Relaxed point defects in Bi2Ge3O9 (P63/m)

Each is one defect in a periodic cell, named by the atoms that it adds and removes. Nearby atoms may have rearranged, and its site needn't be the most stable one. Unless it was free, the lattice is the bulk crystal's, which may come from another functional.

One interstitial H atom (Bi12Ge18HO54, charge +1), loosely relaxed in r2SCAN:
85
Lattice="0 0 9.9035 10.5022 6.0635 0 0 12.1269 0" pbc="T T T"
H 8.202 10.778 0.027
Bi 3.539 10.11 0.301
Bi 7.009 16.08 0.313
Bi 0.353 4.056 0.436
O 2.57 3.548 0.944
O 5.964 6.405 0.898
O 1.913 8.172 0.897
O 9.612 15.745 0.935
O 2.679 12.562 0.996
O 8.563 8.152 1.13
O 5.912 9.338 1.098
O 5.087 14.377 1.126
O 10.077 12.809 1.293
O 8.105 11.02 1.932
O 5.333 11.714 2.343
O 7.459 13.787 2.289
O 0.465 1.632 2.414
Ge 2.136 7.347 2.432
Ge 6.505 10.351 2.401
Ge 3.049 4.253 2.505
O 1.846 5.589 2.462
Ge 5.244 6.54 2.499
Ge 1.783 12.569 2.506
Ge 8.787 12.621 2.455
Ge 5.708 13.439 2.477
Ge 9.991 16.4 2.521
O 8.857 5.654 2.646
Ge 9.197 7.389 2.564
O 1.17 10.887 2.62
O 4.701 4.836 2.693
O 3.896 7.66 2.678
O 6.409 6.676 3.794
O 1.505 8.172 3.832
O 2.525 3.325 3.887
O 2.798 12.565 3.938
O 9.4 15.434 3.861
O 6.252 9.745 4.02
O 5.348 14.167 4.031
O 8.849 8.262 4.059
O 9.407 12.431 4.091
Bi 6.973 4.114 4.664
Bi 3.424 10.057 4.668
Bi 0.068 3.989 4.758
Bi 7.025 8.131 5.248
Bi 10.372 14.057 5.226
Bi 3.554 14.106 5.261
O 4.439 8.516 5.845
O 5.152 4.077 5.852
O 0.897 5.628 5.932
O 1.684 9.943 5.922
O 1.075 2.547 5.992
O 7.743 5.69 5.964
O 4.104 11.532 6.097
O 7.935 14.955 6.115
O 9.096 9.836 6.366
O 6.577 10.508 7.321
O 8.644 12.606 7.271
O 5.803 13.326 7.263
Ge 4.814 4.736 7.443
Ge 8.694 5.599 7.441
Ge 4.024 7.85 7.416
Ge 1.277 10.785 7.411
Ge 5.21 11.639 7.443
Ge 0.498 1.764 7.454
Ge 1.753 5.626 7.462
O 2.344 7.311 7.547
O 9.325 7.277 7.524
Ge 8.308 10.897 7.48
O 1.647 12.514 7.492
Ge 7.448 13.954 7.457
O 10.011 16.544 7.464
O 3.052 4.436 7.597
O 5.162 6.47 7.605
O 5.432 3.735 8.742
O 4.551 8.853 8.751
O 0.96 2.593 8.932
O 7.743 5.545 8.917
O 0.719 5.57 8.887
O 1.807 9.977 8.873
O 4.437 11.741 9.021
O 7.934 14.52 9.046
O 8.658 10.326 9.172
Bi 0.087 8.185 9.629
Bi 3.515 14.058 9.593
Bi 6.918 7.909 9.651

One interstitial H atom (Bi12Ge18HO54, charge -1), relaxed in r2SCAN:
85
Lattice="0 0 9.9035 10.5022 6.0635 0 0 12.1269 0" pbc="T T T"
Bi 0.041 3.936 0.251
Bi 7.054 4.118 0.298
Bi 3.407 10.015 0.271
O 6.086 9.734 0.897
O 9.594 12.507 0.932
O 2.575 3.526 0.974
O 5.327 14.214 0.957
O 6.242 6.584 1.071
O 1.639 8.161 1.099
O 8.608 8.363 1.148
O 2.899 12.655 1.088
O 9.486 15.463 1.079
O 0.466 1.636 2.31
O 8.847 5.666 2.314
O 1.174 10.916 2.304
Ge 1.794 12.597 2.436
Ge 2.981 4.274 2.512
O 4.658 4.842 2.522
Ge 5.277 6.529 2.532
Ge 9.207 7.394 2.476
O 3.941 7.683 2.482
Ge 6.533 10.346 2.484
Ge 8.805 12.627 2.499
Ge 5.703 13.444 2.493
Ge 10 16.423 2.45
O 1.829 5.651 2.579
Ge 2.173 7.386 2.575
O 5.381 11.711 2.646
O 7.464 13.786 2.586
O 8.191 10.946 2.702
O 6.076 9.261 3.773
O 2.434 3.387 3.917
O 9.899 12.78 3.85
O 5.102 14.323 3.88
O 6.22 6.446 4.013
O 1.799 8.278 4.042
O 2.602 12.554 3.99
O 9.593 15.776 4.027
O 8.851 8.04 4.067
Bi 10.423 10.244 4.662
Bi 6.959 16.116 4.69
Bi 3.399 10.188 4.765
Bi 7.038 8.029 5.256
Bi 0.05 8.265 5.331
Bi 3.431 14.095 5.264
O 8.588 10.181 5.843
O 4.464 11.79 5.845
O 0.719 5.742 5.914
O 7.88 14.556 5.897
O 5.251 3.837 5.992
O 7.61 5.503 6.085
O 4.487 8.867 6.133
O 1.769 10.078 6.108
O 0.875 3.035 6.21
O 1.705 12.647 6.868
O 9.361 7.241 7.225
O 10.001 16.456 7.228
O 5.134 6.497 7.301
Ge 0.532 1.769 7.377
O 3.042 4.414 7.427
Ge 4.803 4.765 7.411
Ge 1.694 5.558 7.363
Ge 8.748 5.56 7.425
O 2.325 7.239 7.376
Ge 5.176 11.669 7.445
Ge 3.97 7.864 7.472
Ge 8.263 10.806 7.451
Ge 7.475 13.902 7.472
O 6.503 10.507 7.637
Ge 1.221 10.979 7.637
O 8.627 12.532 7.62
O 5.805 13.34 7.683
O 3.999 11.556 8.734
O 1.848 9.685 8.769
O 8.873 9.826 8.768
O 8.006 14.874 8.827
O 5.293 4.031 8.926
O 0.766 5.518 8.853
H 0.694 11.84 8.875
O 0.977 2.37 8.984
O 7.911 5.676 8.976
O 4.459 8.482 9.05
Bi 3.553 2.053 9.613
Bi 6.961 8.142 9.633
Bi 10.476 14.076 9.616

Ca in place of one Bi atom (Bi11CaGe18O54, charge -1), relaxed in r2SCAN:
84
Lattice="0 0 9.9035 10.5022 6.0635 0 0 12.1269 0" pbc="T T T"
Bi 3.501 10.102 0.248
Bi 7.002 16.165 0.302
Ca 0.003 4.046 0.384
O 6.053 9.579 0.95
O 6.307 6.574 1.038
O 1.769 8.161 0.956
O 2.684 12.582 0.955
O 5.158 14.304 1.036
O 9.542 15.505 1.035
O 2.45 3.446 1.075
O 8.754 8.291 1.085
O 9.803 12.525 1.08
O 4.686 4.848 2.439
O 8.858 5.647 2.431
O 7.466 13.758 2.426
O 0.47 1.64 2.519
Ge 3.01 4.284 2.502
O 1.847 5.65 2.527
Ge 5.317 6.531 2.471
Ge 2.213 7.377 2.457
Ge 9.207 7.38 2.505
O 3.978 7.695 2.483
Ge 6.509 10.354 2.453
O 1.176 10.898 2.48
O 8.188 10.899 2.525
O 5.351 11.723 2.479
Ge 1.782 12.586 2.455
Ge 8.792 12.589 2.503
Ge 5.692 13.464 2.466
Ge 10 16.385 2.467
O 1.7 8.228 3.899
O 6.03 9.482 3.894
O 2.773 12.604 3.898
O 2.573 3.479 3.992
O 6.217 6.509 3.978
O 8.74 8.152 4.002
O 9.698 12.611 3.998
O 5.265 14.25 3.977
O 9.531 15.617 3.975
Bi 3.5 10.107 4.596
Bi 0.001 4.039 4.711
Bi 7.003 4.043 4.674
Bi 0.01 8.102 5.259
Bi 6.982 8.085 5.261
Bi 3.515 14.128 5.258
O 4.485 8.691 5.906
O 1.78 9.968 5.901
O 4.243 11.665 5.903
O 0.981 2.602 5.978
O 5.269 3.916 5.969
O 0.754 5.607 5.978
O 7.76 5.602 5.974
O 8.763 9.975 5.971
O 7.977 14.731 5.973
O 2.337 7.33 7.322
O 6.487 10.48 7.335
O 1.684 12.501 7.334
Ge 4.789 4.764 7.426
Ge 8.737 5.595 7.43
O 5.167 6.493 7.357
Ge 4.015 7.867 7.38
Ge 1.308 10.779 7.381
Ge 5.183 11.666 7.382
O 5.795 13.351 7.359
Ge 7.482 13.887 7.427
O 10.044 16.53 7.361
Ge 0.552 1.77 7.467
O 3.024 4.472 7.453
Ge 1.694 5.653 7.464
O 9.368 7.269 7.457
Ge 8.263 10.763 7.463
O 8.618 12.505 7.45
O 1.049 2.53 8.938
O 5.269 3.978 8.912
O 7.818 5.571 8.917
O 0.791 5.707 8.938
O 4.479 8.681 8.856
O 1.782 9.959 8.851
O 8.677 9.952 8.932
O 4.237 11.661 8.851
O 7.922 14.693 8.915
Bi 3.371 2.079 9.599
Bi 0.016 7.944 9.601
Bi 7.119 8.165 9.598

Ca in place of one Bi atom (Bi11CaGe18O54, charge +1), loosely relaxed in r2SCAN:
84
Lattice="0 0 9.9035 10.5022 6.0635 0 0 12.1269 0" pbc="T T T"
Bi 3.439 10.114 0.28
Bi 7.172 16.129 0.284
Ca 0.113 3.715 0.652
O 5.98 6.45 0.901
O 1.794 8.129 0.93
O 8.624 8.25 1.014
O 5.215 14.425 0.999
O 9.559 15.602 1.002
O 2.491 3.464 1.104
O 5.902 9.375 1.08
O 9.935 12.549 1.066
O 2.771 12.566 1.094
O 8.174 10.852 2.309
O 5.39 11.758 2.3
O 7.535 13.759 2.294
O 0.438 1.662 2.373
O 8.812 5.663 2.415
Ge 6.466 10.34 2.434
Ge 8.804 12.535 2.402
Ge 5.763 13.483 2.369
Ge 5.214 6.544 2.487
Ge 2.11 7.353 2.473
Ge 9.16 7.398 2.458
O 1.139 10.93 2.546
Ge 1.774 12.604 2.537
Ge 9.979 16.424 2.504
Ge 2.994 4.255 2.589
O 1.789 5.601 2.595
O 4.653 4.853 2.654
O 3.872 7.675 2.658
O 6.382 6.656 3.784
O 1.507 8.264 3.838
O 5.361 14.204 3.925
O 2.524 3.352 4.02
O 8.792 8.207 3.974
O 6.021 9.614 3.971
O 9.62 12.51 3.973
O 2.736 12.573 3.995
O 9.415 15.613 3.952
Bi 6.97 4.209 4.622
Bi 10.472 10.302 4.597
Bi 3.504 9.863 4.749
Bi 7.037 8.133 5.224
Bi 3.675 14.072 5.217
Bi 10.398 14.177 5.266
O 5.048 4.146 5.685
O 0.939 5.748 5.761
O 8.66 10.241 5.778
O 4.263 8.207 5.907
O 7.635 5.804 5.99
O 1.756 9.812 6.055
O 4.364 11.309 6.113
O 7.854 15.112 6.129
O 0.933 3.314 6.527
O 1.594 12.633 7.009
Ge 8.411 11.145 7.25
O 8.616 12.869 7.18
O 5.806 13.286 7.229
Ge 1.661 5.108 7.253
O 9.348 7.462 7.32
Ge 1.266 10.898 7.348
O 9.997 16.7 7.299
Ge 4.877 4.633 7.359
Ge 8.705 5.77 7.394
Ge 0.547 1.882 7.543
Ge 3.841 7.592 7.514
Ge 5.313 11.595 7.55
Ge 7.305 14.204 7.519
O 3.158 4.19 7.716
O 5.126 6.338 7.753
O 2.263 6.804 7.767
O 6.812 10.618 7.85
O 5.97 3.61 8.313
O 9.657 10.46 8.468
O 0.368 5.224 8.617
O 4.366 8.73 8.757
O 1.675 10.214 8.917
O 7.921 5.689 8.97
O 4.337 11.707 9
O 8.063 14.514 9.098
O 1.033 2.217 9.171
Bi 6.835 7.972 9.616
Bi 10.496 14.144 9.601
Bi 3.376 1.974 9.663

In in place of one Ge atom (Bi12Ge17InO54, charge -1), loosely relaxed in r2SCAN:
84
Lattice="0 0 9.9035 10.5022 6.0635 0 0 12.1269 0" pbc="T T T"
Bi 0.142 4.038 0.317
Bi 7.116 16.159 0.306
Bi 3.418 10.348 0.38
O 2.601 3.579 0.806
O 2.726 12.608 0.799
O 5.769 6.441 0.859
O 1.947 8.037 0.888
O 5.73 9.668 0.903
O 9.594 15.646 1.012
O 5.109 14.315 1.142
O 10.072 12.699 1.262
O 7.665 8.376 1.732
O 0.025 1.979 1.997
O 7.517 13.748 2.229
O 8.283 10.881 2.29
Ge 3.057 4.15 2.404
O 8.777 5.734 2.367
Ge 6.655 10.134 2.353
Ge 5.226 6.465 2.534
Ge 2.152 7.276 2.461
O 5.523 11.63 2.489
Ge 8.818 12.575 2.482
In 1.738 13.05 2.529
Ge 5.775 13.364 2.471
Ge 10 16.52 2.497
O 1.895 5.508 2.645
Ge 8.944 7.495 2.587
O 1.128 11.028 2.582
O 4.686 4.753 2.734
O 3.895 7.596 2.78
O 2.576 2.865 3.519
O 1.448 8.228 3.739
O 6.388 6.54 3.849
O 6.173 9.524 3.936
O 9.406 15.662 3.938
O 5.444 14.112 4.044
O 2.908 12.392 4.086
O 9.475 12.558 4.116
O 8.887 8.058 4.257
Bi 3.469 10.175 4.564
Bi 6.957 4.047 4.669
Bi 10.454 10.125 4.711
Bi 10.396 14.207 5.21
Bi 6.95 8.061 5.3
Bi 3.646 13.946 5.264
O 5.133 4.082 5.843
O 0.956 5.611 5.85
O 1.082 2.614 5.878
O 4.455 8.58 5.865
O 1.794 9.941 5.923
O 4.291 11.549 6.04
O 7.953 14.788 6.038
O 7.6 5.58 6.098
O 8.983 9.914 6.221
Ge 0.535 1.795 7.335
O 9.366 7.283 7.328
O 1.686 12.535 7.332
O 5.866 13.291 7.347
O 10.029 16.562 7.31
Ge 4.846 4.787 7.424
Ge 1.742 5.636 7.415
Ge 8.719 5.623 7.447
Ge 3.982 7.903 7.405
Ge 1.294 10.806 7.365
O 2.309 7.335 7.502
O 6.615 10.413 7.451
Ge 5.296 11.587 7.463
O 8.665 12.511 7.457
Ge 7.523 13.895 7.478
O 3.086 4.505 7.629
O 5.154 6.533 7.588
Ge 8.375 10.773 7.617
O 5.552 3.831 8.706
O 0.972 2.605 8.823
O 0.633 5.586 8.771
O 4.451 8.844 8.811
O 1.743 10.052 8.882
O 7.936 5.622 9.016
O 4.398 11.739 8.955
O 8.024 14.631 8.99
O 8.722 9.988 9.142
Bi 3.584 14.103 9.506
Bi 6.598 8.102 9.643
Bi 0.104 8.124 9.66

In in place of one Ge atom (Bi12Ge17InO54, charge +1), loosely relaxed in r2SCAN:
84
Lattice="0 0 9.9035 10.5022 6.0635 0 0 12.1269 0" pbc="T T T"
Bi 0.05 4.134 0.283
Bi 3.443 10.014 0.295
Bi 7.203 4.204 0.394
O 6.018 9.852 0.692
O 9.596 12.512 0.907
O 2.592 3.469 1.017
O 6.265 6.653 1.024
O 1.665 8.121 0.973
O 9.495 15.58 1.037
O 8.31 8.591 1.285
O 1.72 11.71 1.275
O 4.29 13.597 1.497
O 9.052 5.863 2.079
O 7.149 13.522 2.059
O 0.363 2.188 2.16
Ge 6.667 10.048 2.319
In 2.217 1.378 2.391
O 4.752 4.984 2.383
Ge 9.245 7.606 2.414
O 3.928 7.737 2.438
O 1.348 10.857 2.441
Ge 8.635 12.574 2.383
Ge 10.076 16.554 2.392
Ge 3.13 4.364 2.485
Ge 2.182 7.384 2.478
O 1.872 5.629 2.616
Ge 5.404 6.757 2.564
O 8.204 10.857 2.697
Ge 5.525 13.062 2.679
O 5.457 11.303 2.935
O 6.238 8.628 3.285
O 2.751 3.148 3.714
O 9.607 12.862 3.802
O 1.679 8.309 3.874
O 9.556 15.887 3.938
O 2.94 12.522 4.042
O 6.174 6.268 4.102
O 8.943 7.984 4.118
O 5.431 14.023 4.162
Bi 3.433 10.264 4.606
Bi 10.379 10.068 4.701
Bi 6.99 16.153 4.679
Bi 7.073 7.874 5.235
Bi 10.45 14.305 5.161
Bi 3.657 13.962 5.407
O 1.675 10.136 5.836
O 8.571 10.101 5.847
O 7.856 5.639 5.931
O 4.561 8.796 5.922
O 0.939 2.607 5.96
O 8.005 14.76 6.022
O 5.406 3.847 6.148
O 0.638 5.533 6.052
O 4.305 11.704 6.075
O 2.409 7.273 7.148
Ge 4.057 7.889 7.324
Ge 1.733 5.641 7.405
Ge 8.765 5.631 7.433
O 5.224 6.496 7.352
Ge 1.318 10.811 7.416
Ge 8.287 10.836 7.418
Ge 0.557 1.807 7.468
O 3.075 4.447 7.531
Ge 4.844 4.788 7.505
O 9.38 7.306 7.531
O 1.69 12.541 7.497
O 8.627 12.569 7.539
Ge 7.485 13.95 7.49
O 10.053 16.564 7.542
Ge 5.188 11.679 7.601
O 5.792 13.39 7.616
O 6.535 10.539 7.678
O 1.877 9.8 8.724
O 8.993 9.904 8.719
O 7.686 5.612 8.825
O 1.158 2.659 8.898
O 4.489 8.589 8.882
O 0.924 5.736 8.963
O 4.12 11.707 8.988
O 7.927 14.803 8.953
O 5.206 3.967 9.074
Bi 3.621 2.366 9.387
Bi 6.895 8.19 9.524
Bi 10.451 14.091 9.569

Pb in place of one Bi atom (Bi11Ge18O54Pb, charge +1), loosely relaxed in r2SCAN:
84
Lattice="0 0 9.9035 10.5022 6.0635 0 0 12.1269 0" pbc="T T T"
Pb 0.009 4.054 0.156
Bi 3.505 10.093 0.283
Bi 6.996 16.158 0.308
O 1.826 8.063 0.924
O 6.127 9.711 0.898
O 9.778 12.28 0.949
O 2.53 12.57 0.904
O 2.243 3.57 0.959
O 8.988 8.41 0.962
O 6.533 6.811 1.282
O 4.864 14.363 1.266
O 9.62 15.238 1.255
O 4.626 4.963 2.117
O 8.984 5.655 2.145
O 7.403 13.648 2.136
Ge 2.99 4.325 2.403
Ge 9.259 7.39 2.412
Ge 8.769 12.544 2.408
Ge 5.297 6.589 2.505
Ge 2.221 7.404 2.503
O 3.978 7.771 2.498
Ge 6.485 10.341 2.498
O 1.242 10.864 2.534
O 5.29 11.679 2.522
Ge 1.807 12.569 2.504
Ge 5.656 13.411 2.507
Ge 10.059 16.384 2.507
O 0.502 1.619 2.687
O 1.854 5.684 2.658
O 8.156 10.885 2.682
O 9.731 12.753 3.844
O 2.697 3.407 3.853
O 8.611 8.113 3.859
O 1.676 8.328 3.882
O 5.949 9.374 3.851
O 2.913 12.592 3.855
O 6.037 6.393 4.087
O 5.45 14.16 4.084
O 9.519 15.811 4.079
Bi 10.488 10.086 4.642
Bi 3.497 10.11 4.654
Bi 7.009 16.17 4.684
Bi 6.933 8.009 5.229
Bi 3.608 14.131 5.229
Bi 10.476 14.241 5.23
O 0.944 2.564 5.902
O 0.749 5.574 5.931
O 1.74 9.997 5.949
O 8.744 9.998 5.903
O 5.294 3.877 6.002
O 7.735 5.608 5.997
O 4.493 8.685 5.979
O 4.257 11.681 5.963
O 8.002 14.773 6.012
Ge 0.487 1.745 7.378
O 3.037 4.416 7.427
Ge 1.741 5.611 7.368
O 5.169 6.456 7.446
O 2.345 7.295 7.372
Ge 4.03 7.839 7.437
O 6.51 10.505 7.439
Ge 1.276 10.776 7.444
Ge 8.269 10.827 7.368
Ge 5.193 11.691 7.44
O 8.658 12.546 7.432
Ge 4.806 4.724 7.454
Ge 8.69 5.596 7.464
O 9.307 7.282 7.463
O 1.644 12.51 7.457
O 5.822 13.369 7.456
Ge 7.503 13.921 7.457
O 10.011 16.544 7.492
O 1.009 2.599 8.835
O 8.751 9.971 8.837
O 5.263 3.918 8.945
O 7.747 5.59 8.943
O 0.798 5.661 8.865
O 4.523 8.653 8.917
O 1.773 9.901 8.885
O 4.22 11.698 8.903
O 7.964 14.71 8.955
Bi 3.361 2.004 9.621
Bi 0.07 7.978 9.622
Bi 7.072 8.21 9.618

Pb in place of one Bi atom (Bi31Ge48O144Pb, charge -1), loosely relaxed in r2SCAN:
224
Lattice="-7.0015 -12.1269 0 -14.0029 0 0 0 0 -19.8071" pbc="T T T"
Bi -14.031 -8.099 -19.5
Bi -10.472 -2.037 -19.499
Bi -3.497 -1.987 -19.5
Pb -7 -8.084 -19.329
O -18.27 -11.681 -18.783
O -11.287 -11.684 -18.801
O -15.742 -9.999 -18.801
O -11.482 -8.651 -18.784
O -14.768 -5.592 -18.769
O -12.277 -3.931 -18.769
O -5.252 -3.92 -18.783
O -14.961 -2.602 -18.77
O -7.974 -2.57 -18.802
O -8.841 -10.038 -18.716
O -18.39 -8.699 -18.72
O -7.772 -5.513 -18.716
Ge -19.209 -11.683 -17.306
Ge -12.206 -11.677 -17.316
Ge -15.29 -10.797 -17.315
Ge -8.31 -10.834 -17.267
O -13.521 -10.492 -17.273
O -6.543 -10.531 -17.256
Ge -17.968 -7.844 -17.268
Ge -11.014 -7.839 -17.306
O -9.348 -7.258 -17.256
O -12.177 -6.471 -17.277
O -5.111 -6.465 -17.255
Ge -15.7 -5.589 -17.288
Ge -8.727 -5.576 -17.266
Ge -11.814 -4.74 -17.287
Ge -4.782 -4.732 -17.306
O -3.015 -4.409 -17.279
Ge -14.492 -1.798 -17.287
Ge -7.509 -1.781 -17.315
O -12.812 -1.247 -17.278
O -5.825 -1.234 -17.273
O -8.656 -0.401 -17.272
O -16.289 -7.282 -17.248
O -10.054 -4.403 -17.248
O -1.661 -0.442 -17.248
O -18.255 -11.668 -15.834
O -11.244 -11.665 -15.845
O -15.781 -9.97 -15.845
O -8.757 -10 -15.79
O -18.469 -8.652 -15.794
O -11.477 -8.673 -15.834
O -14.749 -5.589 -15.816
O -7.781 -5.607 -15.789
O -12.29 -3.915 -15.816
O -5.273 -3.913 -15.834
O -14.969 -2.621 -15.815
O -7.98 -2.619 -15.845
Bi -14.005 -8.084 -15.141
Bi -7.001 -8.084 -15.136
Bi -10.5 -2.023 -15.141
Bi -3.498 -2.017 -15.141
Bi -17.498 -10.112 -14.531
Bi -10.509 -10.108 -14.531
Bi -14.003 -4.042 -14.504
Bi -6.999 -4.035 -14.53
O -13.045 -9.521 -13.826
O -6.035 -9.523 -13.821
O -15.729 -8.199 -13.823
O -8.728 -8.2 -13.821
O -13.238 -6.533 -13.821
O -6.237 -6.529 -13.821
O -9.538 -3.458 -13.823
O -2.54 -3.459 -13.821
O -12.226 -2.133 -13.821
O -5.223 -2.13 -13.825
O -9.735 -0.473 -13.825
O -2.737 -0.467 -13.823
Ge -13.512 -10.341 -12.352
Ge -16.206 -7.383 -12.351
Ge -10.007 -4.279 -12.351
Ge -5.7 -1.316 -12.352
Ge -8.792 -0.467 -12.352
Ge -1.791 -0.462 -12.352
O -19.352 -11.711 -12.331
O -12.351 -11.71 -12.342
O -15.188 -10.904 -12.342
O -8.184 -10.902 -12.341
Ge -6.507 -10.34 -12.35
O -17.971 -7.7 -12.34
O -10.968 -7.701 -12.331
Ge -9.201 -7.383 -12.35
Ge -12.292 -6.529 -12.349
Ge -5.294 -6.528 -12.349
O -15.852 -5.649 -12.344
O -8.85 -5.649 -12.34
O -11.685 -4.84 -12.344
O -4.685 -4.839 -12.33
Ge -3.009 -4.279 -12.349
O -14.469 -1.635 -12.345
O -7.466 -1.637 -12.342
Ge -12.703 -1.316 -12.349
O -13.038 -9.518 -10.882
O -6.034 -9.518 -10.879
O -15.726 -8.204 -10.882
O -8.725 -8.204 -10.879
O -13.244 -6.529 -10.881
O -6.243 -6.53 -10.879
O -9.535 -3.455 -10.881
O -2.533 -3.455 -10.88
O -12.227 -2.14 -10.88
O -5.223 -2.138 -10.882
O -9.743 -0.469 -10.883
O -2.742 -0.467 -10.882
Bi -17.501 -10.107 -10.195
Bi -10.503 -10.107 -10.195
Bi -14.002 -4.042 -10.202
Bi -7.001 -4.04 -10.195
Bi -14.002 -8.085 -9.572
Bi -7 -8.084 -9.57
Bi -10.5 -2.021 -9.572
Bi -3.5 -2.02 -9.572
O -18.256 -11.663 -8.889
O -11.261 -11.659 -8.883
O -15.778 -9.988 -8.884
O -8.777 -9.985 -8.892
O -18.47 -8.672 -8.892
O -11.473 -8.674 -8.89
O -14.759 -5.596 -8.894
O -7.757 -5.596 -8.891
O -12.278 -3.922 -8.895
O -5.276 -3.917 -8.889
O -14.969 -2.608 -8.896
O -7.966 -2.606 -8.884
Ge -19.21 -11.666 -7.42
Ge -12.21 -11.662 -7.41
Ge -15.301 -10.808 -7.41
Ge -8.299 -10.806 -7.421
O -13.535 -10.491 -7.425
O -6.532 -10.495 -7.445
Ge -17.998 -7.849 -7.421
Ge -10.999 -7.848 -7.421
O -16.32 -7.286 -7.446
O -9.322 -7.285 -7.446
O -12.157 -6.478 -7.443
O -5.147 -6.474 -7.446
Ge -15.712 -5.598 -7.426
Ge -8.708 -5.599 -7.421
Ge -11.8 -4.746 -7.426
Ge -4.796 -4.741 -7.42
O -10.034 -4.427 -7.445
O -3.03 -4.423 -7.442
Ge -14.494 -1.784 -7.426
Ge -7.495 -1.785 -7.41
O -12.816 -1.227 -7.443
O -5.817 -1.223 -7.425
O -8.652 -0.414 -7.425
O -1.65 -0.413 -7.445
O -8.779 -9.992 -5.951
O -18.463 -8.67 -5.95
O -14.773 -5.592 -5.951
O -7.763 -5.591 -5.95
O -12.274 -3.936 -5.951
O -14.958 -2.599 -5.951
O -18.269 -11.665 -5.946
O -11.262 -11.655 -5.94
O -15.781 -9.99 -5.941
O -11.469 -8.663 -5.947
O -5.268 -3.927 -5.947
O -7.962 -2.609 -5.94
Bi -14.031 -8.084 -5.236
Bi -7.001 -8.083 -5.208
Bi -10.486 -2.046 -5.236
Bi -3.484 -1.995 -5.236
Bi -17.521 -10.111 -4.631
Bi -10.497 -10.088 -4.63
Bi -6.987 -4.055 -4.63
Bi -14.002 -4.043 -4.631
O -13.053 -9.518 -3.949
O -6.011 -9.527 -3.934
O -15.76 -8.193 -3.938
O -8.747 -8.216 -3.936
O -13.283 -6.515 -3.941
O -6.246 -6.505 -3.933
O -9.525 -3.488 -3.937
O -2.499 -3.427 -3.941
O -12.217 -2.184 -3.94
O -5.214 -2.124 -3.949
O -9.731 -0.483 -3.95
O -2.714 -0.442 -3.939
O -19.307 -11.752 -2.54
O -12.35 -11.705 -2.491
O -15.19 -10.907 -2.492
O -8.118 -10.904 -2.474
Ge -13.514 -10.342 -2.473
O -11.024 -7.717 -2.538
O -18.002 -7.642 -2.475
Ge -16.237 -7.36 -2.469
Ge -12.323 -6.526 -2.474
O -8.884 -5.704 -2.472
O -15.845 -5.633 -2.482
O -11.702 -4.841 -2.481
O -4.671 -4.782 -2.541
Ge -10.01 -4.317 -2.468
Ge -2.99 -4.252 -2.473
O -14.457 -1.649 -2.481
O -7.46 -1.639 -2.491
Ge -12.688 -1.345 -2.473
Ge -5.696 -1.313 -2.473
Ge -8.788 -0.47 -2.473
Ge -1.754 -0.446 -2.469
Ge -6.432 -10.348 -2.431
Ge -9.245 -7.442 -2.432
Ge -5.323 -6.46 -2.432
O -5.912 -9.562 -0.977
O -13.057 -9.514 -1.002
O -8.821 -8.287 -0.979
O -15.755 -8.183 -1.001
O -13.258 -6.523 -0.992
O -6.264 -6.403 -0.977
O -9.538 -3.488 -0.999
O -2.519 -3.444 -0.992
O -12.223 -2.155 -0.991
O -5.208 -2.124 -1.003
O -9.734 -0.488 -1.003
O -2.71 -0.452 -1.001
Bi -17.549 -10.096 -0.285
Bi -10.469 -10.069 -0.285
Bi -6.985 -4.087 -0.285
Bi -14.002 -4.042 -0.275
